Relaxed point defects in HfPt3 (P63/mmc)

Each is one defect in a periodic cell, named by the atoms that it adds and removes. Nearby atoms may have rearranged, and its site needn't be the most stable one. Unless it was free, the lattice is the bulk crystal's, which may come from another functional.

One Hf vacancy (Hf11Pt36), relaxed in r2SCAN:
47
Lattice="0 0 9.2574 8.5011 4.9081 0 -8.5011 4.9081 0" pbc="T T T"
Pt -1.387 0.829 1.157
Pt 1.387 0.829 1.157
Hf -5.667 3.272 1.157
Pt -2.809 3.292 1.157
Pt 2.809 3.292 1.157
Hf 5.667 3.272 1.157
Pt -4.226 5.712 1.157
Pt -1.422 5.695 1.157
Pt 1.422 5.695 1.157
Pt 4.226 5.712 1.157
Pt 0 8.208 1.157
Hf -2.821 1.644 3.454
Pt 0 1.637 3.463
Hf 2.821 1.644 3.454
Pt -7.105 4.101 3.475
Pt -4.231 4.102 3.475
Pt -1.416 4.089 3.463
Pt 1.416 4.089 3.463
Pt 4.231 4.102 3.475
Pt 7.105 4.101 3.475
Pt -2.834 6.521 3.475
Hf 0 6.529 3.454
Pt 2.834 6.521 3.475
Pt -1.39 0.807 5.786
Pt 1.39 0.807 5.786
Hf -5.667 3.272 5.786
Pt -2.83 3.3 5.786
Hf 0 3.272 5.786
Pt 2.83 3.3 5.786
Hf 5.667 3.272 5.786
Pt -4.24 5.72 5.786
Pt -1.439 5.708 5.786
Pt 1.439 5.708 5.786
Pt 4.24 5.72 5.786
Pt 0 8.192 5.786
Hf -2.821 1.644 8.117
Pt 0 1.637 8.109
Hf 2.821 1.644 8.117
Pt -7.105 4.101 8.097
Pt -4.231 4.102 8.097
Pt -1.416 4.089 8.109
Pt 1.416 4.089 8.109
Pt 4.231 4.102 8.097
Pt 7.105 4.101 8.097
Pt -2.834 6.521 8.097
Hf 0 6.529 8.117
Pt 2.834 6.521 8.097
